Relaxed structures: Ni3Sn4 with Fe on 1 of 9 Ni sites

The cell and atoms relaxed within their starting symmetry. The learned potential PET-MAD chose the sites of any additives.

The crystal (FeNi8Sn12), relaxed in r2SCAN:
21
Lattice="6.6236 -0.0027 0.0005 1.6252 7.0389 -0.0048 2.4959 1.7894 8.0726" pbc="T T T"
Ni 0.843 2.486 0.796
Sn 5.295 4.082 0.828
Sn 2.332 0.306 1.091
Sn 1.787 4.984 1.671
Ni 3.26 2.792 1.848
Sn 5.421 1.191 1.884
Ni 4.13 5.293 2.707
Sn 7.826 2.337 3.478
Ni 4.987 7.774 3.491
Sn 6.485 5.606 3.78
Sn 4.267 3.223 4.284
Ni 5.779 1.05 4.546
Sn 2.936 6.5 4.571
Ni 6.629 3.554 5.365
Sn 5.348 7.633 6.14
Ni 7.529 6.029 6.204
Sn 8.974 3.793 6.452
Sn 8.333 8.574 6.982
Sn 5.45 4.737 7.27
Fe 9.867 6.365 7.302
Ni 10.712 8.771 8.059
